Relaxed structures: P42/mnm RuO2(110) on Fm-3m Au(110)

3 cells of RuO2(110) on 5 of Au(110), with [1-11] along [1-11]; the film is strained by +4.2% and −2.8% in the plane and −0.8% along its normal. The learned potential PET-MAD placed the film on the substrate, for up to three pairs of terminations. DFT then relaxed up to 6 Å on each side of the interface, with the rest of the substrate held and the rest of the film rigid, and the same atoms of each slab alone.

The interface (40 Au, 48 O and 24 Ru atoms), relaxed in r2SCAN+rVV10:
112
Lattice="-5.8147 4.1116 0 -2.9074 -8.2232 0 0 0 38.4" pbc="T T F"
Au -4.355 -6.171 7.486
Au -7.262 -2.059 7.486
Au -4.355 -2.059 7.486
Au -1.447 -2.059 7.486
Au -4.355 2.052 7.486
Au -5.81 -4.115 8.745
Au -2.903 -4.115 8.745
Au -5.81 -0.004 8.745
Au -2.903 -0.004 8.745
Au -5.81 4.108 8.745
Au -4.357 -6.169 10.329
Au -7.264 -2.057 10.329
Au -4.357 -2.057 10.329
Au -1.45 -2.057 10.329
Au -4.357 2.054 10.329
Au -8.72 -4.111 11.743
Au -5.813 -4.111 11.743
Au -2.906 -4.111 11.743
Au -5.813 0.001 11.743
Au -2.906 0.001 11.743
Au -4.362 -6.167 13.211
Au -7.274 -2.078 13.23
Au -4.352 -2.065 13.233
Au -1.466 -2.046 13.232
Au -4.358 2.079 13.23
Au -5.818 0 14.576
Au -5.799 -4.09 14.677
Au -2.895 -4.119 14.669
Au -2.928 0.007 14.668
Au -0.025 -0.022 14.676
Au -4.368 -6.168 16.087
Au -7.324 -2.095 16.139
Au -4.319 2.092 16.139
Au -4.338 -2.075 16.192
Au -1.49 -2.04 16.191
Au -5.823 -0.002 17.224
Au -3.137 -4.088 17.548
Au -2.696 -0.027 17.542
Au -5.923 -4.042 17.633
Au -5.722 4.039 17.633
O -2.893 -5.479 19.162
O -2.94 1.351 19.163
O -5.824 -0.009 19.255
Ru -4.37 -6.176 20.344
O -5.298 -4.506 20.302
Ru -7.277 -4.121 20.33
O -2.389 -3.129 20.335
O -6.334 -2.376 20.309
O -3.443 -1.001 20.333
O -0.535 0.376 20.299
O -5.313 2.358 20.311
Ru -4.366 -2.752 20.386
Ru -1.466 -1.378 20.387
Ru -7.278 -0.714 20.377
Ru -4.369 0.695 20.377
O -2.921 -5.494 21.553
O -5.824 -0.009 21.58
O -2.912 1.365 21.554
O -7.278 -4.119 22.259
O -4.373 -2.748 22.276
O -1.462 -1.379 22.276
O -3.849 -7.241 23.469
Ru -2.919 -5.489 23.474
O -4.893 -5.109 23.467
O -1.985 -3.738 23.474
Ru -5.829 -3.437 23.465
Ru -2.917 -2.063 23.473
O -6.76 -1.76 23.471
O -3.85 -0.388 23.476
Ru -5.825 -0.007 23.483
Ru -2.916 1.363 23.474
O -4.89 1.745 23.469
Ru -5.82 3.422 23.465
O -7.278 -4.119 24.683
O -4.371 -2.748 24.683
O -1.464 -1.377 24.683
O -2.918 -5.488 25.403
O -5.826 -0.006 25.403
O -2.918 1.364 25.403
Ru -4.372 -6.172 26.599
O -5.301 -4.49 26.608
Ru -7.28 -4.116 26.624
O -2.394 -3.12 26.608
Ru -4.372 -2.746 26.624
O -6.351 -2.373 26.613
Ru -1.465 -1.375 26.624
O -3.443 -1.002 26.613
Ru -7.279 -0.69 26.599
O -0.536 0.368 26.613
Ru -4.372 0.68 26.599
O -5.301 2.362 26.608
O -2.918 -5.489 27.788
O -5.825 -0.007 27.788
O -2.918 1.364 27.788
O -7.281 -4.123 28.553
O -4.374 -2.752 28.553
O -1.467 -1.382 28.553
Ru -2.921 -5.492 29.658
Ru -5.828 -0.01 29.658
Ru -2.921 1.36 29.658
O -3.863 -7.219 29.791
O -4.891 -5.137 29.799
O -1.984 -3.766 29.799
Ru -5.829 -3.438 29.83
Ru -2.922 -2.067 29.83
O -6.77 -1.737 29.791
O -3.863 -0.366 29.791
O -4.891 1.716 29.799
Ru -5.829 3.415 29.83
O -7.287 -4.117 30.889
O -4.38 -2.747 30.889
O -1.472 -1.376 30.889

The strained slab of P42/mnm RuO2(110) alone (48 O and 24 Ru atoms), relaxed in r2SCAN+rVV10:
72
Lattice="-5.8147 4.1116 0 -2.9074 -8.2232 0 0 0 25.6" pbc="T T F"
O -2.917 -5.491 6.955
O -5.825 -0.009 6.955
O -2.917 1.362 6.955
Ru -4.371 -6.177 8.008
Ru -7.278 -0.695 8.008
Ru -4.371 0.675 8.008
O -5.315 -4.487 8.084
O -2.408 -3.117 8.084
O -6.333 -2.385 8.083
O -3.425 -1.014 8.083
O -0.518 0.356 8.082
O -5.315 2.366 8.084
Ru -7.278 -4.121 8.209
Ru -4.37 -2.751 8.209
Ru -1.463 -1.38 8.209
O -2.917 -5.492 9.285
O -5.825 -0.009 9.285
O -2.917 1.361 9.285
O -7.278 -4.12 10.07
O -4.37 -2.75 10.07
O -1.463 -1.379 10.07
O -3.851 -7.238 11.216
Ru -2.917 -5.491 11.208
O -4.891 -5.114 11.215
O -1.984 -3.743 11.215
O -6.758 -1.756 11.216
O -3.851 -0.385 11.216
Ru -5.825 -0.008 11.208
Ru -2.917 1.362 11.208
O -4.891 1.739 11.215
Ru -5.824 -3.435 11.252
Ru -2.917 -2.064 11.252
Ru -5.824 3.418 11.252
O -7.278 -4.12 12.44
O -4.37 -2.749 12.44
O -1.463 -1.379 12.44
O -2.918 -5.49 13.16
O -5.825 -0.007 13.16
O -2.918 1.363 13.16
Ru -4.371 -6.174 14.355
O -5.301 -4.492 14.365
Ru -7.279 -4.117 14.381
O -2.393 -3.121 14.365
Ru -4.372 -2.747 14.381
O -6.35 -2.374 14.369
Ru -1.464 -1.376 14.381
O -3.442 -1.004 14.369
Ru -7.279 -0.692 14.355
O -0.535 0.367 14.369
Ru -4.372 0.679 14.355
O -5.301 2.361 14.365
O -2.917 -5.49 15.545
O -5.825 -0.008 15.545
O -2.917 1.362 15.545
O -7.281 -4.124 16.31
O -4.373 -2.753 16.31
O -1.466 -1.383 16.31
Ru -2.921 -5.494 17.415
Ru -5.828 -0.012 17.415
Ru -2.921 1.359 17.415
O -3.862 -7.22 17.548
O -6.77 -1.738 17.548
O -3.862 -0.367 17.548
O -4.89 -5.138 17.556
O -1.983 -3.768 17.556
Ru -5.829 -3.439 17.587
Ru -2.921 -2.068 17.587
O -4.89 1.715 17.556
Ru -5.829 3.414 17.587
O -7.286 -4.118 18.646
O -4.379 -2.748 18.646
O -1.472 -1.377 18.646
